Relaxed structures: Cmcm DyCl3(001) on P63/mmc InSe(0001)

4 cells of DyCl3(001) on 6 of InSe(0001), with [3-10] along [11-20]; the film is strained by −1.1% and −4.4% in the plane and +2.5% along its normal. The learned potential PET-MAD placed the film on the substrate, for up to three pairs of terminations. DFT then relaxed up to 6 Å on each side of the interface, with the rest of the substrate held and the rest of the film rigid, and the same atoms of each slab alone.

The interface (60 Cl, 20 Dy, 36 In and 36 Se atoms), relaxed in r2SCAN+rVV10:
152
Lattice="-8.0513 0 0 2.0128 -10.4589 0 0 0 60.48" pbc="T T F"
Se -6.032 -8.129 7.274
Se -2.007 -8.129 7.274
Se -4.019 -4.643 7.274
Se 0.006 -4.643 7.274
Se -6.032 -1.156 7.274
Se -2.006 -1.156 7.274
In -4.02 -9.289 8.543
In 0.006 -9.289 8.543
In -6.033 -5.803 8.543
In -2.007 -5.803 8.543
In -4.02 -2.317 8.543
In 0.006 -2.317 8.543
In -4.026 -9.297 11.341
In 0 -9.297 11.341
In -6.038 -5.811 11.341
In -2.013 -5.811 11.341
In -4.026 -2.324 11.341
In 0 -2.324 11.341
Se -6.038 -8.135 12.609
Se -2.013 -8.135 12.609
Se -4.026 -4.648 12.609
Se 0 -4.648 12.609
Se -6.038 -1.162 12.609
Se -2.013 -1.162 12.609
Se -4.026 -9.297 15.738
Se 0 -9.297 15.738
Se -6.038 -5.811 15.738
Se -2.013 -5.811 15.738
Se -4.026 -2.324 15.738
Se 0 -2.324 15.738
In -6.038 -8.135 17.005
In -2.013 -8.135 17.005
In -4.026 -4.648 17.005
In 0 -4.648 17.005
In -6.038 -1.162 17.005
In -2.013 -1.162 17.005
In -6.038 -8.135 19.796
In -2.013 -8.135 19.796
In -4.026 -4.648 19.796
In 0 -4.648 19.796
In -6.038 -1.162 19.796
In -2.013 -1.162 19.796
Se -4.026 -9.297 21.064
Se 0 -9.297 21.064
Se -6.038 -5.811 21.064
Se -2.013 -5.811 21.064
Se -4.026 -2.324 21.064
Se 0 -2.324 21.064
Se -6.038 -8.135 24.193
Se -2.013 -8.135 24.193
Se -4.026 -4.648 24.193
Se 0 -4.648 24.193
Se -6.038 -1.162 24.193
Se -2.013 -1.162 24.193
In -0.002 -9.295 25.449
In 0.002 -2.321 25.446
In -4.024 -9.297 25.467
In -6.035 -5.809 25.455
In -2.017 -5.811 25.457
In -4.027 -2.325 25.468
In -0.016 -9.292 28.225
In -6.028 -5.81 28.237
In -2.034 -5.816 28.245
In 0.008 -2.313 28.219
In -4.028 -9.303 28.264
In -4.033 -2.332 28.268
Se -6.06 -8.137 29.49
Se -2.008 -8.137 29.529
Se -4.031 -4.659 29.548
Se -0.003 -4.645 29.456
Se -6.051 -1.171 29.534
Se -1.996 -1.158 29.486
Cl -4.285 -8.572 32.532
Cl -6.79 -5.964 32.514
Cl -1.299 -3.345 32.517
Cl -3.825 -0.723 32.534
Cl 0.345 -9.175 33.992
Cl -2.165 -6.542 34.005
Cl -4.701 -3.93 34.012
Cl -7.221 -1.334 34
Dy -2.312 -9.187 34.198
Dy -4.826 -6.575 34.194
Dy 0.687 -3.976 34.182
Dy -1.83 -1.357 34.186
Cl -4.476 -8.745 35.774
Cl 1.057 -6.138 35.765
Cl -1.465 -3.521 35.769
Cl -3.978 -0.9 35.776
Cl -1.423 -8.335 36.872
Cl -3.942 -5.721 36.872
Cl -6.464 -3.112 36.869
Cl -0.925 -0.496 36.869
Cl -6.233 -7.9 38.46
Dy -3.604 -7.909 38.462
Dy -6.12 -5.294 38.462
Cl -0.698 -5.286 38.46
Cl -3.214 -2.671 38.46
Dy -0.585 -2.679 38.462
Cl -5.73 -0.056 38.46
Dy -3.101 -0.065 38.462
Cl -1.429 -8.339 40.043
Cl -3.945 -5.724 40.043
Cl -6.461 -3.109 40.043
Cl -0.926 -0.495 40.043
Cl -4.46 -8.727 41.214
Cl 1.075 -6.112 41.214
Cl -1.441 -3.498 41.214
Cl -3.957 -0.883 41.214
Dy -2.285 -9.159 42.795
Cl 0.342 -9.166 42.798
Cl -2.174 -6.552 42.798
Dy -4.801 -6.544 42.795
Cl -4.69 -3.937 42.798
Dy 0.734 -3.93 42.795
Cl -7.206 -1.322 42.798
Dy -1.782 -1.315 42.795
Cl -4.461 -8.727 44.375
Cl 1.074 -6.113 44.375
Cl -1.442 -3.498 44.375
Cl -3.958 -0.883 44.375
Cl -1.432 -8.341 45.55
Cl -3.948 -5.726 45.55
Cl -6.464 -3.111 45.55
Cl -0.928 -0.496 45.55
Cl -6.233 -7.9 47.131
Dy -3.604 -7.909 47.133
Dy -6.12 -5.294 47.133
Cl -0.698 -5.286 47.131
Cl -3.214 -2.671 47.131
Dy -0.585 -2.679 47.133
Cl -5.73 -0.056 47.131
Dy -3.101 -0.065 47.133
Cl -1.434 -8.347 48.726
Cl -3.95 -5.732 48.726
Cl -6.466 -3.117 48.726
Cl -0.931 -0.502 48.726
Cl -4.485 -8.76 49.883
Cl 1.05 -6.145 49.883
Cl -1.466 -3.53 49.883
Cl -3.982 -0.916 49.883
Dy -2.321 -9.202 51.452
Dy -4.837 -6.588 51.452
Dy 0.698 -3.973 51.452
Dy -1.818 -1.358 51.452
Cl 0.336 -9.175 51.613
Cl -2.18 -6.56 51.613
Cl -4.696 -3.945 51.613
Cl -7.212 -1.33 51.613
Cl -4.275 -8.559 53.16
Cl -6.791 -5.944 53.16
Cl -1.256 -3.329 53.16
Cl -3.772 -0.715 53.16

The strained slab of Cmcm DyCl3(001) alone (60 Cl and 20 Dy atoms), relaxed in r2SCAN+rVV10:
80
Lattice="-8.0513 0 0 2.0128 -10.4589 0 0 0 34.56" pbc="T T F"
Cl -4.256 -8.531 6.956
Cl -6.771 -5.916 6.956
Cl -1.237 -3.303 6.956
Cl -3.754 -0.688 6.955
Cl 0.355 -9.151 8.5
Cl -2.16 -6.536 8.5
Cl -4.676 -3.92 8.501
Cl -7.194 -1.306 8.5
Dy -2.309 -9.183 8.655
Dy -4.824 -6.567 8.655
Dy 0.711 -3.952 8.656
Dy -1.807 -1.339 8.655
Cl -4.471 -8.736 10.227
Cl 1.066 -6.121 10.228
Cl -1.451 -3.507 10.227
Cl -3.968 -0.892 10.227
Cl -1.418 -8.332 11.351
Cl -3.934 -5.717 11.351
Cl -6.45 -3.102 11.351
Cl -0.915 -0.487 11.351
Cl -6.216 -7.885 12.946
Dy -3.587 -7.894 12.948
Dy -6.103 -5.279 12.948
Cl -0.68 -5.271 12.946
Cl -3.196 -2.656 12.946
Dy -0.568 -2.664 12.948
Cl -5.712 -0.041 12.946
Dy -3.084 -0.05 12.948
Cl -1.412 -8.324 14.528
Cl -3.928 -5.709 14.528
Cl -6.444 -3.095 14.528
Cl -0.909 -0.48 14.528
Cl -4.443 -8.712 15.7
Cl 1.092 -6.097 15.7
Cl -1.424 -3.483 15.7
Cl -3.94 -0.868 15.7
Cl 0.359 -9.152 17.283
Dy -2.268 -9.144 17.281
Dy -4.784 -6.529 17.281
Cl -2.157 -6.537 17.283
Cl -4.673 -3.922 17.283
Dy 0.751 -3.915 17.281
Cl -7.189 -1.307 17.283
Dy -1.765 -1.3 17.281
Cl -4.444 -8.712 18.861
Cl 1.091 -6.098 18.861
Cl -1.425 -3.483 18.861
Cl -3.941 -0.868 18.861
Cl -1.415 -8.326 20.036
Cl -3.93 -5.711 20.036
Cl -6.447 -3.096 20.036
Cl -0.911 -0.482 20.036
Cl -6.216 -7.885 21.616
Dy -3.587 -7.894 21.619
Dy -6.103 -5.279 21.619
Cl -0.68 -5.271 21.616
Cl -3.196 -2.656 21.616
Dy -0.568 -2.664 21.619
Cl -5.712 -0.041 21.616
Dy -3.084 -0.05 21.619
Cl -1.417 -8.332 23.212
Cl -3.933 -5.717 23.212
Cl -6.449 -3.102 23.212
Cl -0.914 -0.487 23.212
Cl -4.468 -8.745 24.368
Cl 1.067 -6.13 24.368
Cl -1.449 -3.515 24.368
Cl -3.965 -0.901 24.368
Dy -2.304 -9.187 25.937
Dy -4.82 -6.572 25.937
Dy 0.715 -3.958 25.937
Dy -1.801 -1.343 25.937
Cl 0.353 -9.16 26.099
Cl -2.163 -6.545 26.099
Cl -4.679 -3.93 26.099
Cl -7.195 -1.315 26.099
Cl -4.258 -8.544 27.646
Cl -6.774 -5.929 27.646
Cl -1.239 -3.314 27.646
Cl -3.755 -0.7 27.646
